Relaxed surfaces of Ba2WRe2O12 (P-1)

Miller indices refer to the conventional cell with roughly a = 17.2 Å, b = 5.7 Å, c = 7.4 Å, alpha = 67.3°, beta = 112.7°, gamma = 90.0°. A slab's termination, or an adsorbate's site, needn't be the most stable one. Unless it was free, the lattice is the bulk crystal's, which may come from another functional.

A (100) slab (4 Ba, 24 O, 4 Re and 2 W atoms), relaxed in r2SCAN:
34
Lattice="5.7564 0 0 2.7672 6.7948 0 0 0 33.353" pbc="T T F"
O 3.805 0.894 7.774
Re 4.346 1 9.381
O 5.86 1.847 9.397
O 7.274 6.18 10.018
O 3.188 1.924 10.295
Ba 7.074 3.671 11.017
O 5.403 1.911 12.404
O 3.496 3.954 12.696
O 6.281 4.586 13.237
Re 4.159 2.536 13.43
O 2.843 1.425 13.53
O 7.923 6.57 14.568
W 6.837 5.203 14.809
O 4.765 2.821 15.044
O 1.928 3.876 15.67
O 5.423 5.734 15.772
Ba 1.232 1.204 15.87
Ba 3.972 4.141 17.483
O 8.305 6.407 17.581
O 3.275 1.47 17.683
O 6.195 2.525 18.309
W 4.122 0.142 18.544
O 5.804 5.571 18.785
O 2.36 3.921 19.823
Re 6.801 2.81 19.923
O 4.679 0.76 20.116
O 1.708 1.391 20.657
O 5.557 3.434 20.949
Ba 3.886 1.675 22.336
O 2.015 3.422 23.058
O 6.453 5.96 23.335
O 5.1 3.498 23.956
Re 6.614 4.346 23.972
O 7.155 4.452 25.579

A (10-1) slab (8 Ba, 48 O, 8 Re and 4 W atoms), relaxed in r2SCAN:
68
Lattice="5.7564 0 0 -2.7309 15.8223 0 0 0 32.1681" pbc="T T F"
O -1.852 11.259 7.095
O 0.474 12.262 8.268
Re -1.032 11.452 8.573
O -0.765 9.884 9.276
O -1.976 12.481 9.616
O 5.537 0.487 10.081
Ba 1.545 13.892 10.142
O 1.722 2.511 10.18
O 2.18 9.229 10.709
Ba 4.33 7.736 10.792
Re 1.164 1.09 10.937
O -0.334 15.692 10.874
O 0.933 11.78 11.333
O 0.4 6.278 12.048
W 1.342 10.171 11.954
O -0.172 9.294 12.395
O 0.74 1.426 12.59
O 1.951 14.637 12.721
O 2.956 7.24 12.979
O 2.387 10.311 13.376
W 1.461 6.365 13.458
O 3.553 1.09 13.972
O 1.891 4.732 13.997
Re 1.558 15.374 14.228
Ba -1.485 9.013 14.689
O 4.781 4.224 14.804
O 0.647 7.244 14.797
O 0.108 11.348 14.855
Ba 1.253 2.473 15.036
O 0.431 14.394 15.094
O 2.997 15.616 15.185
O 2.688 12.536 15.35
O 3.497 6.541 15.867
Re 1.439 11.492 15.944
Re 4.131 4.953 16.224
O 2.074 9.903 16.301
O 2.883 3.909 16.818
O 2.574 0.829 16.983
O 5.139 2.051 17.074
Ba -1.439 13.972 17.132
O -0.293 5.096 17.313
O -0.832 9.201 17.372
O 0.79 12.221 17.364
Ba 1.3 7.432 17.479
Re 4.013 1.071 17.94
O 3.68 11.713 18.171
O 2.018 15.355 18.196
W -1.647 10.08 18.71
O 3.184 6.134 18.792
O 2.615 9.205 19.189
O 3.62 1.808 19.447
O -0.926 15.018 19.578
O -0.013 7.15 19.773
O -0.586 10.167 20.12
W 4.229 6.274 20.214
O 4.638 4.665 20.835
Re -1.349 15.354 21.231
O 0.148 0.752 21.294
Ba 1.241 8.709 21.376
O 3.391 7.216 21.459
Ba 4.026 2.553 22.026
O -1.908 13.934 21.988
O 2.764 0.135 22.087
O 1.79 3.964 22.552
O 0.579 6.561 22.893
Re 0.846 4.993 23.595
O -0.659 4.183 23.9
O 1.667 5.186 25.073

A (1-10) slab (12 Ba, 72 O, 12 Re and 6 W atoms), relaxed in r2SCAN with the first 68 atoms held:
102
Lattice="7.3367 0 0 2.7538 17.7425 0 0 0 34.2807" pbc="T T F"
Ba 9.095 12.312 12.672
O 9.033 16.281 12.652
Re 4.087 3.374 12.816
O 6.363 12.696 12.88
O 3.592 1.729 12.954
O 3.762 14.013 13.08
O 6.195 15.577 13.222
O 2.881 4.408 13.489
Ba 7.698 5.465 13.475
O 7.36 1.114 13.633
W 5.432 14.028 13.644
O 5.591 3.561 13.684
O 3.801 11.165 14.104
Re 8.954 15.931 14.349
O 1.345 7.894 14.436
O 6.109 8.85 14.439
O 8.43 14.29 14.638
O 8.174 10.702 14.891
O 3.158 16.142 15.09
O 7.922 17.098 15.093
Re 7.65 9.062 15.18
O 5.466 13.828 15.425
O 0.923 3.689 15.844
O 6.49 6.136 15.896
W 3.835 10.964 15.884
O 3.632 2.842 16.039
Ba 6.152 1.785 16.054
O 3.072 9.415 16.307
O 5.505 10.979 16.448
O 2.922 5.521 16.575
O 2.904 12.296 16.649
Re 2.426 3.876 16.712
O 7.571 8.711 16.877
Ba 7.509 12.681 16.856
O 1.113 0.955 17.404
Ba 3.929 14.728 17.424
Re 6.259 5.791 17.568
O 8.534 15.113 17.632
O 5.763 4.146 17.706
O 5.934 16.43 17.833
O 5.612 0.252 17.974
O 5.052 6.825 18.241
Ba 2.532 7.882 18.227
O 2.194 3.531 18.385
O 7.762 5.977 18.436
W 7.603 16.445 18.396
O 5.972 13.581 18.856
Re 1.035 0.605 19.101
O 3.517 10.311 19.188
O 8.28 11.266 19.191
O 3.264 16.707 19.39
O 3.009 13.119 19.643
O 2.576 0.817 19.842
O 7.339 1.772 19.845
Re 2.484 11.478 19.932
O 7.637 16.244 20.177
O 3.094 6.106 20.596
O 8.661 8.552 20.648
W 6.006 13.381 20.636
Ba 0.987 4.201 20.806
O 5.804 5.258 20.791
O 5.244 11.831 21.059
O 7.676 13.396 21.2
O 5.093 7.937 21.327
O 5.076 14.713 21.401
Re 4.597 6.292 21.464
O 2.406 11.128 21.629
Ba 2.343 15.097 21.608
O 6.675 13.293 7.89
O 8.523 8.83 9.438
Re 6.577 13.324 9.583
O 5.378 12.182 10.11
O 6.162 14.945 10.091
O 8.129 12.915 10.248
O 6.05 1.209 11.144
W 1.52 8.662 11.117
O 1.449 0.503 11.244
O 4.328 3.789 11.185
O 3.259 8.962 11.427
Ba 6.679 17.211 11.379
O 8.252 7.061 11.67
O 0.651 3.15 11.823
Re 7.553 1.486 11.958
O 7.935 9.976 11.984
Ba 5.358 10.257 12.071
Ba 6.081 17.152 22.21
Re 8.468 8.18 22.323
O 3.504 17.433 22.297
O 8.034 6.517 22.458
O 0.433 2.606 22.611
O 5.425 0.704 22.853
Ba 4.759 10.198 22.902
O 7.236 9.163 23.036
O 4.357 5.877 23.096
O 2.634 8.457 23.137
W 7.165 1.004 23.163
O 3.309 14.494 24.033
O 5.276 12.464 24.19
O 6.061 15.227 24.171
Re 4.861 14.085 24.697
O 0.161 0.836 24.843
O 4.764 14.116 26.391

A (20-1) slab (8 Ba, 48 O, 8 Re and 4 W atoms), relaxed in r2SCAN with the first 24 atoms held:
68
Lattice="5.7564 0 0 0.2582 17.028 0 0 0 29.4662" pbc="T T F"
O 5.942 15.851 12.538
O 5.473 9.034 12.826
O 3.571 5.48 13.239
O 2.311 14.163 13.256
O 2.696 16.922 13.343
Re 1.548 15.666 13.615
Re 1.363 2.919 13.674
Ba 1.524 7.268 13.659
O 0.139 1.699 13.815
O 0.715 4.511 13.984
O 5.038 13.344 14.211
O 3.148 9.358 14.677
O 2.645 2.633 14.789
O 1.013 15.675 15.255
O 5.078 7.48 15.482
O 5.654 10.292 15.651
Ba 4.269 4.723 15.807
Re 4.43 9.072 15.792
Re 4.503 13.353 15.851
O 3.355 12.097 16.123
O 2.222 6.511 16.227
O 3.74 14.856 16.21
O 0.32 2.956 16.64
O 5.866 13.168 16.928
O 0.757 11.984 7.927
O 2.078 16.154 7.873
O 2.311 9.995 9.108
Re 1.75 11.642 9.263
O 3.067 12.779 9.268
Re 1.652 16.035 9.512
Ba 1.545 7.507 9.632
O 0.626 14.669 9.763
O 0.539 0.449 9.972
O 5.169 8.945 9.972
O 3.294 5.582 10.312
O 3.109 15.914 10.494
O 0.818 11.845 10.715
Ba 4.524 13.445 11.421
O 4.916 3.535 11.541
O 5.837 6.272 11.504
W 4.352 9.342 11.499
O 3.802 11.024 11.554
Ba 4.26 1.082 11.69
W 4.386 5.225 11.653
O 2.92 8.247 11.664
O 2.057 2.797 12.098
O 3.736 9.194 17.368
O 2.873 3.744 17.803
W 1.407 6.765 17.813
Ba 1.533 10.909 17.776
O 1.99 0.967 17.912
O 0.876 8.455 17.926
W 1.441 2.648 17.968
O 5.713 5.719 17.962
Ba 1.527 15.573 18.045
O 4.974 0.146 18.751
O 2.941 13.105 18.973
O 2.498 6.409 19.154
O 0.624 3.046 19.495
O 5.253 11.542 19.494
O 5.424 14.35 19.703
Ba 4.247 4.483 19.834
Re 4.399 12.983 19.954
Re 4.042 0.349 20.203
O 2.984 16.239 20.198
O 3.482 1.996 20.358
O 5.035 0.007 21.54
O 3.973 12.865 21.593

A (111) slab (12 Ba, 72 O, 12 Re and 6 W atoms), relaxed in r2SCAN with the first 64 atoms held:
102
Lattice="7.4232 0 0 3.094 17.8296 0 0 0 33.2055" pbc="T T F"
Re 2.816 10.843 12.237
Ba 4.936 1.774 12.265
O 1.696 9.546 12.421
O 2.293 1.488 12.59
O 7.533 16.828 12.574
Ba 6.511 8.712 12.941
O 7.059 11.675 13.004
W 1.243 0.122 13.08
O 6.473 4.034 13.208
O 2.713 11.834 13.643
O 9.636 15.36 13.551
O 7.095 0.763 13.669
Re 8.061 15.944 13.954
O 1.994 4.043 14.186
O 7.035 14.576 14.241
O 7.516 6.485 14.291
O 5.133 17.019 14.346
Re 6.489 5.117 14.578
O 4.361 2.469 14.863
O 4.414 9.227 14.888
O 4.914 5.701 14.981
O 8.077 17.027 15.324
W 2.79 3.11 15.452
O 7.492 9.386 15.528
Ba 8.039 12.349 15.591
O 1.74 1.744 15.942
O 7.018 4.233 15.958
O 5.431 11.515 16.111
Ba 6.52 1.458 16.267
Re 4.311 10.218 16.294
O 9.145 14.481 16.34
O 2.704 10.822 16.47
O 2.105 7.807 16.735
O 3.087 4.147 16.865
Re 7.921 8.41 16.911
Ba 5.712 17.171 16.938
O 6.802 7.113 17.095
O 5.215 14.395 17.247
O 3.069 16.884 17.264
Ba 4.193 6.279 17.614
O 4.741 9.242 17.677
W 9.442 15.518 17.754
O 4.155 1.601 17.881
O 7.318 12.927 18.225
O 7.818 9.401 18.317
O 7.871 16.159 18.342
Re 5.743 13.511 18.628
O 7.1 1.61 18.86
O 4.717 12.143 18.914
O 5.198 4.052 18.965
O 2.815 14.586 19.02
Re 4.171 2.684 19.251
O 2.043 0.036 19.537
O 2.096 6.794 19.562
O 2.596 3.268 19.654
O 5.759 14.594 19.998
W 0.472 0.677 20.126
O 5.174 6.953 20.202
Ba 5.721 9.916 20.265
O 4.7 1.8 20.632
O 9.939 17.14 20.615
O 3.113 9.082 20.784
Ba 7.296 16.854 20.941
Re 1.993 7.785 20.968
O 7.367 1.318 7.893
O 10.286 16.725 9.233
Re 0.403 0.528 9.323
O 2.115 0.585 9.4
O 4.452 6.25 9.53
O 6.685 11.58 10.243
O 6.715 4.678 10.337
O 7.171 1.478 10.668
W 5.165 5.394 10.843
O 2.414 11.827 10.877
Ba 2.909 14.726 10.962
O 7.782 13.901 11.35
O 4.002 4.077 11.358
Ba 1.382 3.788 11.564
Re 6.64 12.619 11.587
O 5.047 13.296 11.707
O 4.076 16.869 11.702
O 4.425 10.224 12.058
O 5.497 6.579 12.167
O 6.735 12.049 21.038
O 7.807 8.404 21.148
O 0.733 1.759 21.504
O 7.186 5.332 21.498
Re 5.592 6.009 21.618
Ba 3.427 14.84 21.642
O 8.23 14.551 21.847
O 4.45 4.727 21.856
Ba 1.9 3.902 22.244
O 2.395 6.801 22.328
W 7.067 13.234 22.363
O 5.062 17.15 22.537
O 5.518 13.95 22.868
O 5.548 7.048 22.962
O 7.781 12.378 23.675
O 7.024 0.214 23.806
Re 1.312 0.271 23.883
O 1.946 1.903 23.973
O 4.866 17.31 25.312

A (001) slab (8 Ba, 48 O, 8 Re and 4 W atoms), relaxed in r2SCAN:
68
Lattice="5.7564 0 0 0.0364 17.4092 0 0 0 27.3848" pbc="T T F"
O 1.771 3.417 7.463
O 5.663 8.888 7.976
O 0.395 13.419 8.043
O 2.763 14.869 8.099
O 5.347 1.83 8.229
O 2.571 9.779 8.304
Re 1.061 2.586 8.761
Ba 4.462 11.24 8.976
W 1.247 8.91 9.099
Re 1.538 14.162 9.098
O 2.131 1.315 9.292
Ba 4.23 17.06 9.318
O 1.734 7.33 9.785
O 0.662 15.415 9.92
O 0.735 3.686 10.067
O 2.179 12.849 10.055
O 0.581 9.995 10.385
O 3.407 15.227 10.822
O 4.826 7.387 11.133
O 3.491 9.916 11.241
O 5.04 12.831 11.201
O 4.619 1.428 11.293
O 3.578 4.06 11.444
Ba 1.284 5.771 11.731
W 4.164 14.155 12.034
Re 4.14 8.586 12.164
Re 4.298 2.771 12.335
Ba 1.303 11.334 12.454
O 2.817 7.854 13.011
O 5.277 15.108 13.006
O 5.757 3.374 13.066
O 2.853 13.499 13.063
O 5.349 9.173 13.243
O 3.179 2.309 13.565
O 5.123 6.212 13.82
O 2.989 16.758 14.141
O 2.545 5.148 14.319
O 5.486 12.432 14.322
O 5.485 0.668 14.374
O 3.061 10.823 14.379
Ba 1.279 14.597 14.931
Re 4.004 5.751 15.05
Re 4.198 17.345 15.221
W 4.174 11.776 15.351
Ba 1.261 2.751 15.654
O 4.724 4.461 15.941
O 3.683 7.094 16.092
O 4.847 16.015 16.143
O 3.298 13.1 16.184
O 3.476 1.135 16.251
O 4.931 10.704 16.563
O 2.001 15.935 17
O 1.81 4.836 17.318
O 0.403 13.082 17.329
O 1.919 10.516 17.465
O 0.812 1.192 17.6
O 0.414 7.207 18.093
Ba 4.108 8.871 18.067
Re 1.044 11.769 18.287
W 1.335 17.021 18.286
Ba 3.877 14.691 18.409
Re 1.484 5.936 18.624
O 5.767 16.152 19.081
O 2.954 6.692 19.156
O 5.575 11.062 19.286
O 2.187 12.512 19.342
O 2.675 17.043 19.409
O 0.774 5.105 19.922

A (-312) slab (16 Ba, 96 O, 16 Re and 8 W atoms), relaxed in r2SCAN:
136
Lattice="11.0749 0 0 4.0764 16.5349 0 0 0 29.4671" pbc="T T F"
O 4.676 15.217 7.789
O 5.397 4.053 7.956
O 10.274 9.735 8.23
O 3.261 0.479 8.512
O 13.029 11.628 8.635
O 7.791 6.527 8.982
O 10.71 6.726 9.033
O 4.697 11.936 9.052
O 9.438 4.135 9.193
O 5.854 1.229 9.278
O 3.604 9.358 9.257
O 9.134 15.074 9.448
Re 4.226 15.424 9.412
Re 4.512 0.179 9.619
O 10.602 0.502 9.622
Re 5.185 4.471 9.59
O 4.747 6.178 9.642
Re 3.315 11.07 9.55
W 9.293 5.853 9.658
Ba 6.369 8.545 9.67
Ba 2.044 7.042 9.754
Ba 11.448 13.604 9.825
O 13.996 14.331 9.778
Ba 8.375 2.056 9.898
W 10.286 9.797 9.95
O 3.864 3.52 10.195
O 6.636 4.046 10.437
O 10.242 11.532 10.42
O 5.587 15.148 10.456
O 8.81 8.99 10.594
O 11.81 9.09 10.635
O 2.943 11.376 11.214
O 3.947 0.441 11.259
O 11.432 15.994 11.316
O 9.281 5.997 11.43
O 5.815 10.455 11.381
O 12.104 5.05 11.45
O 3.246 7.497 12.101
O 6.18 7.594 12.151
O 8.42 12.673 12.165
O 9.41 1.639 12.287
O 4.809 5.071 12.458
O 11.21 13.126 12.476
O 1.082 2.196 12.697
W 4.731 6.802 12.845
Ba 3.792 2.8 12.9
Ba 6.756 14.762 12.876
Re 10.892 16.344 12.94
O 6.362 1.473 12.985
O 10.166 10.455 12.976
Re 9.851 12.177 13
O 4.202 16.13 13.009
Re 11.805 5.37 13.123
Ba 8.707 7.938 13.103
Ba 12.884 9.635 13.099
W 5.778 10.789 13.113
Re 10.81 1.256 13.222
O 11.47 7.074 13.301
O 9.501 15.407 13.331
O 5.66 12.541 13.385
O 10.525 4.39 13.758
O 4.354 9.976 13.837
O 2.188 4.916 13.928
O 7.264 10.158 13.894
O 12.159 16.049 14.075
O 2.586 0.544 14.553
O 4.717 7.036 14.587
O 9.541 12.565 14.647
O 7.594 6.031 14.82
O 10.472 1.518 14.914
O 12.418 11.56 14.88
O 4.976 2.548 15.392
O 3.872 13.68 15.539
O 9.871 8.439 15.573
O 12.781 8.62 15.63
O 6.61 14.206 15.709
O 7.634 3.19 16.136
O 11.475 6.055 16.082
Re 2.248 0.805 16.245
O 5.665 11.522 16.166
Re 5.33 13.226 16.344
W 11.357 7.807 16.354
Ba 4.251 8.962 16.368
Ba 8.428 10.658 16.364
O 6.697 0.588 16.482
Re 6.243 2.253 16.527
O 1.858 2.466 16.458
Re 7.284 6.419 16.467
O 6.969 8.142 16.491
Ba 10.379 3.834 16.591
W 12.404 11.794 16.622
Ba 13.342 15.796 16.567
O 4.978 16.4 16.77
O 5.925 5.47 16.991
O 12.326 13.525 17.009
O 3.649 0.423 17.18
O 8.715 5.923 17.302
O 10.955 11.002 17.317
O 2.814 11.099 17.366
O 7.854 12.599 18.038
O 5.031 13.547 18.017
O 11.32 8.141 18.086
O 9.111 1.621 18.208
O 5.703 2.602 18.151
O 3.117 7.221 18.253
O 5.325 9.506 18.832
O 8.325 9.606 18.873
O 11.548 3.449 19.011
O 6.893 7.065 19.047
O 10.499 14.551 19.03
O 13.271 15.076 19.272
W 6.849 8.799 19.517
Ba 4.683 0.005 19.569
Ba 5.687 4.993 19.642
O 3.139 4.266 19.689
Ba 4.016 11.555 19.713
O 2.456 1.56 19.845
Re 8.546 1.883 19.848
Ba 10.766 10.051 19.797
O 12.388 12.418 19.825
W 7.842 12.744 19.809
Re 2.745 7.526 19.917
Re 11.95 14.126 19.878
O 8.001 3.522 20.019
Re 1.834 3.172 20.055
O 7.205 0.833 20.189
O 2.456 9.238 20.21
O 7.697 14.462 20.274
O 12.438 6.66 20.415
O 6.425 11.87 20.434
O 9.344 12.07 20.485
O 4.106 6.968 20.832
O 9.798 1.582 20.955
O 6.86 8.861 21.237
O 11.738 14.543 21.511
O 1.384 3.379 21.678

A (31-1) slab (16 Ba, 96 O, 16 Re and 8 W atoms), relaxed in r2SCAN:
136
Lattice="10.9005 0 0 3.7325 16.6159 0 0 0 29.6614" pbc="T T F"
O 1.433 3.096 7.901
O 5.909 7.878 8.113
O 11.591 13.884 8.286
O 3.83 15.718 8.283
O 9.1 10.819 8.609
O 4.249 13.023 8.909
O 4.012 5.51 8.985
O 8.969 7.985 8.972
O 11.422 9.269 9.088
O 3.99 2.639 9.348
O 6.502 4.064 9.275
O 8.935 14.118 9.285
Re 9.742 9.452 9.461
Re 4.274 14.636 9.517
Re 1.052 2.921 9.55
O 10.234 3.089 9.65
Ba 8.645 5.359 9.742
Ba 2.099 7.031 9.746
Re 10.634 13.922 9.691
W 4.816 4.161 9.791
W 5.865 8.176 9.81
Ba 6.931 12.138 9.759
Ba 4.024 0.237 10.01
O 5.958 14.89 9.955
O 1.55 1.36 10.147
O 6.728 9.721 10.12
O 4.156 8.325 10.339
O 1.743 4.272 10.435
O 10.869 12.473 10.615
O 6.675 6.805 10.682
O 11.079 15.289 10.655
O 14.134 14.829 10.898
O 10.673 6.663 11.207
O 9.608 9.734 11.162
O 6.034 1.456 11.392
O 4.705 4.389 11.576
O 5.056 12.368 11.699
O 8.612 4.4 12.195
O 8.195 15.371 12.239
O 2.758 9.858 12.348
O 8.04 12.606 12.328
O 2.683 6.957 12.455
O 11.076 2.903 12.679
O 8.536 1.553 12.756
W 10.479 6.985 12.972
Ba 11.234 11.031 12.982
O 13.455 12.786 13.021
Ba 12.52 15.656 13
Re 5.697 1.613 13.081
W 9.381 3.073 13.127
Ba 6.431 5.871 13.129
O 5.069 8.338 13.083
Re 3.35 8.428 13.135
O 3.97 1.639 13.163
Ba 2.489 4.13 13.177
Re 4.269 12.553 13.221
Re 8.606 13.993 13.188
O 10.332 13.848 13.329
O 8.78 7.118 13.406
O 11.287 8.516 13.372
O 6.299 3.086 13.801
O 6.292 0.227 13.924
O 11.225 5.666 13.934
O 4.89 13.958 14.007
O 4.577 11.19 14.228
O 7.863 14.087 14.744
O 10.464 0.354 14.847
O 4.221 5.513 14.778
O 2.975 8.558 14.814
O 9.219 3.399 14.883
O 9.309 11.44 14.917
O 12.595 14.338 15.434
O 2.214 3.246 15.728
O 7.147 8.685 15.738
O 12.282 11.569 15.654
O 7.14 5.825 15.86
O 2.153 0.396 16.289
O 4.66 1.794 16.256
O 6.84 11.68 16.332
Re 12.903 12.974 16.44
Re 10.09 0.484 16.526
Ba 7.008 3.041 16.532
Ba 10.95 4.782 16.484
W 4.058 5.839 16.535
O 9.469 7.273 16.499
Re 8.566 11.535 16.473
O 8.37 0.574 16.578
Re 7.743 7.298 16.58
O 3.717 12.742 16.641
W 2.96 1.927 16.689
Ba 4.652 9.872 16.662
Ba 5.938 14.497 16.679
O 4.903 7.359 16.905
O 2.364 6.009 16.982
O 10.756 1.955 17.207
O 9.132 12.922 17.333
O 14.414 15.67 17.313
O 8.977 10.157 17.422
O 4.828 4.511 17.467
O 12.116 13.16 17.962
O 8.735 4.523 18.085
O 7.405 7.456 18.269
O 2.766 2.249 18.455
O 7.564 15.794 18.5
O 3.038 10.698 18.763
O 6.764 2.107 18.98
O 6.093 10.239 19.007
O 6.303 13.054 19.046
O 11.696 4.64 19.227
O 9.284 0.586 19.322
O 11.889 7.552 19.514
O 10.444 15.806 19.542
Ba 9.415 8.675 19.652
O 11.214 10.638 19.706
W 7.575 0.736 19.851
Ba 0.44 1.881 19.915
Ba 4.795 3.553 19.92
W 8.623 4.751 19.87
Ba 10.241 13.39 19.903
O 3.206 5.823 20.012
Re 6.538 11.606 19.971
Re 1.487 5.991 20.111
Re 12.898 10.891 20.144
Re 7.43 16.075 20.201
O 9.45 6.273 20.314
O 6.937 4.848 20.386
O 8.237 11.41 20.377
O 5.75 16.259 20.574
O 4.47 0.927 20.69
O 9.428 3.402 20.677
O 12.923 12.505 20.753
O 8.072 14.708 21.053
O 2.442 9.81 21.378
O 5.581 11.644 21.376
O 7.531 1.034 21.549
O 12.007 5.816 21.76

A (-212) slab (12 Ba, 72 O, 12 Re and 6 W atoms), relaxed in r2SCAN:
102
Lattice="11.0749 0 0 -2.4529 15.8678 0 0 0 27.7101" pbc="T T F"
O 9.14 1.688 8.056
O 1.124 4.588 8.207
O 7.639 15.015 8.727
O 0.794 1.381 8.782
Re 10.236 0.834 9.042
O 4.702 4.456 9.207
O 5.784 10.209 9.221
Ba 3.278 2.452 9.343
O 6.228 6.932 9.346
O 3.287 6.987 9.474
Re 0.681 4.921 9.825
W 4.766 6.098 9.917
O 0.234 6.618 9.976
O 0.62 15.57 10.043
O 10.381 3.921 10.151
O 8.521 12.115 10.153
Ba 8.548 7.418 10.3
O -0.879 9.788 10.266
Ba 1.877 8.907 10.496
O 0.198 12.372 10.571
O 9.799 0.967 10.736
O 2.036 4.35 10.742
W 5.767 10.134 10.941
Re -1.172 11.404 10.903
O 5.056 1.671 11.246
O 4.28 9.249 11.451
O 7.258 9.277 11.529
Ba 6.872 14.042 11.452
O 7.665 5.142 11.64
O 5.732 11.809 11.574
O -1.567 14.619 11.612
Re -0.155 15.615 11.577
O 4.863 6.009 11.687
O 1.81 1.395 11.814
O 4.408 15.459 11.85
Re 6.293 1.147 12.336
O 7.628 2.23 12.3
O 0.187 5.092 12.591
O 1.388 10.45 12.613
O -1.485 11.362 12.605
Ba 10.309 2.733 12.71
O 9.794 7.54 12.698
O 1.643 7.563 12.796
O 0.951 15.145 12.821
Re 7.275 5.149 13.323
W 0.168 6.7 13.34
Ba 4.251 7.634 13.642
O 3.888 12.483 13.63
O 9.36 0.124 13.749
O 5.945 4.094 13.677
O 6.955 6.812 13.76
O 5.682 1.028 13.961
O 5.634 10.208 13.95
O 6.645 12.926 14.033
O 8.701 4.537 14.08
Ba 8.338 9.386 14.068
W 1.346 10.32 14.37
Re 5.314 11.871 14.387
O 0.563 1.875 14.889
O -0.129 9.457 14.914
O 2.796 9.48 15.012
Ba 2.28 14.287 15
O 3 5.658 15.105
O 0.127 6.569 15.097
O 1.327 11.928 15.119
Re 8.749 0.005 15.374
O 4.961 14.789 15.41
O 8.181 1.561 15.86
O -0.295 15.625 15.896
O 7.727 11.01 16.023
Re 1.669 1.405 16.133
O 3.082 2.4 16.098
O 6.857 5.211 16.136
O 4.924 11.878 16.07
O 5.331 7.743 16.181
Ba 5.717 2.978 16.258
O 8.309 7.771 16.26
O 7.534 15.349 16.464
Re 2.687 5.616 16.807
W 6.822 6.886 16.769
O 5.243 0.185 16.974
O -0.522 12.669 16.968
O 1.317 4.648 17.139
Ba -0.363 8.113 17.214
O 2.393 7.232 17.444
Ba 4.041 9.602 17.41
O 4.068 4.905 17.557
O 2.208 13.099 17.559
O 0.894 1.45 17.668
O 1.28 10.401 17.734
W 7.823 10.922 17.793
Re 0.833 12.098 17.885
O 9.303 10.032 18.236
O 6.361 10.088 18.365
Ba -1.764 14.568 18.367
O 6.805 6.811 18.489
O 7.887 12.564 18.503
Re 4.806 0.318 18.668
O 0.721 15.639 18.929
O 4.95 2.005 18.983
O 0.391 12.432 19.503
O 3.449 15.332 19.654

A (41-1) slab (16 Ba, 96 O, 16 Re and 8 W atoms), relaxed in r2SCAN with the first 82 atoms held:
136
Lattice="10.9005 0 0 -0.7686 18.0426 0 0 0 31.8814" pbc="T T F"
O 4.829 1.723 12.205
O 4.893 4.628 12.229
Ba 4.866 7.143 12.297
O 1.556 11.643 12.308
Re 8.766 8.72 12.676
O 2.021 17.312 12.682
O 7.035 8.926 12.773
O 3.737 9.888 12.818
O 8.752 1.501 12.909
Re 2.006 10.094 12.915
O 9.217 7.171 13.283
Ba 5.906 11.671 13.294
O 5.88 14.186 13.362
O 5.943 17.091 13.386
O 7.552 4.49 13.535
O 8.41 15.574 13.598
O 9.503 9.915 13.676
Re 2.904 14.197 13.749
O 1.19 14.281 13.902
W 6.705 15.607 14.041
O 0.774 1.574 14.073
O 2.896 7.185 14.19
Ba -0.187 16.736 14.248
O 3.497 12.663 14.297
O 0.876 4.424 14.439
Ba 4.56 0.35 14.488
O 1.477 9.901 14.546
W 8.569 1.479 14.695
O 3.599 15.513 14.663
O 3.184 2.806 14.834
Re 1.47 2.89 14.987
O 6.864 1.513 15.138
O 5.771 7.172 15.06
O 7.722 12.597 15.201
O 8.562 18.038 15.35
O 9.394 2.901 15.374
Ba 9.367 5.415 15.442
O 6.057 9.915 15.454
Re 2.367 6.993 15.821
O 6.522 15.585 15.828
O 0.636 7.199 15.919
O 8.239 8.161 15.963
Re 6.507 8.367 16.06
O 1.584 17.817 16.054
O 2.817 5.444 16.428
Ba 10.408 9.944 16.439
O -0.519 12.459 16.507
O -0.456 15.364 16.532
O 1.152 2.763 16.68
O 2.011 13.847 16.743
O 3.104 8.188 16.821
Re 7.405 12.47 16.894
O 5.691 12.554 17.047
W 0.305 13.88 17.186
O 4.507 17.889 17.219
O 7.398 5.458 17.336
O 7.998 10.935 17.442
Ba 4.314 15.009 17.393
O 5.377 2.697 17.584
Ba 8.293 16.666 17.634
O 5.978 8.174 17.691
O 8.1 13.786 17.808
W 1.401 17.795 17.84
O 7.685 1.078 17.98
Re 5.971 1.162 18.132
O 10.272 5.445 18.206
O 1.323 10.87 18.347
O -0.304 17.828 18.283
O 2.994 1.173 18.519
O 2.162 16.311 18.495
Ba 2.968 3.688 18.587
O -0.342 8.188 18.599
Re 6.868 5.266 18.967
O 0.122 13.858 18.973
O 5.137 5.471 19.064
O 1.839 6.434 19.108
Re 0.108 6.639 19.205
O 6.085 16.09 19.199
O 7.319 3.717 19.573
Ba 4.008 8.217 19.585
O 3.982 10.732 19.652
O 4.045 13.637 19.677
O 5.16 10.507 8.036
O 9.674 16.637 8.838
Re 4.556 10.474 9.625
O 3.044 11.347 9.678
O 4.106 3.244 9.863
O 4.351 8.825 10.127
O 1.344 15.888 10.217
O 2.073 0.749 10.31
Ba 1.319 13.397 10.347
Re 9.286 16.149 10.422
O 3.836 17.361 10.384
O 7.565 16.283 10.543
O 5.696 11.258 10.68
O 9.774 14.497 10.695
W 2.142 17.348 10.887
O 7.14 3.199 10.967
Ba 6.785 0.47 11.122
O 9.268 8.936 11.064
O 7.211 6.064 11.211
Ba 0.183 2.14 11.438
W 4.009 3.212 11.585
O 9.511 4.464 11.55
O 9.956 17.308 11.556
Re 7.804 4.553 11.822
O 1.288 8.882 11.958
O 2.287 3.281 12.097
O 3.221 14.314 12.051
O 5.653 1.046 19.831
O 6.587 12.079 19.784
O 7.586 6.477 19.924
Re 1.071 10.806 20.06
O 10.264 10.896 20.331
W 4.865 12.148 20.296
O 9.05 16.094 20.325
Ba 8.692 13.22 20.444
O 1.663 9.296 20.671
O 10.507 6.424 20.817
Ba 2.089 14.89 20.76
O 1.734 12.16 20.915
W 5.964 16.054 20.995
O 10 0.862 21.186
O 3.179 4.102 21.201
O 0.54 17.119 21.338
Ba 7.555 1.962 21.534
O 4.27 16.041 21.497
Re 9.721 17.253 21.46
O 6.802 14.611 21.572
O 6.762 17.514 21.664
O 4.523 6.534 21.754
O 4.768 12.115 22.019
O 5.83 4.013 22.204
Re 4.318 4.886 22.257
O 9.332 16.765 23.043
O 3.715 4.853 23.845
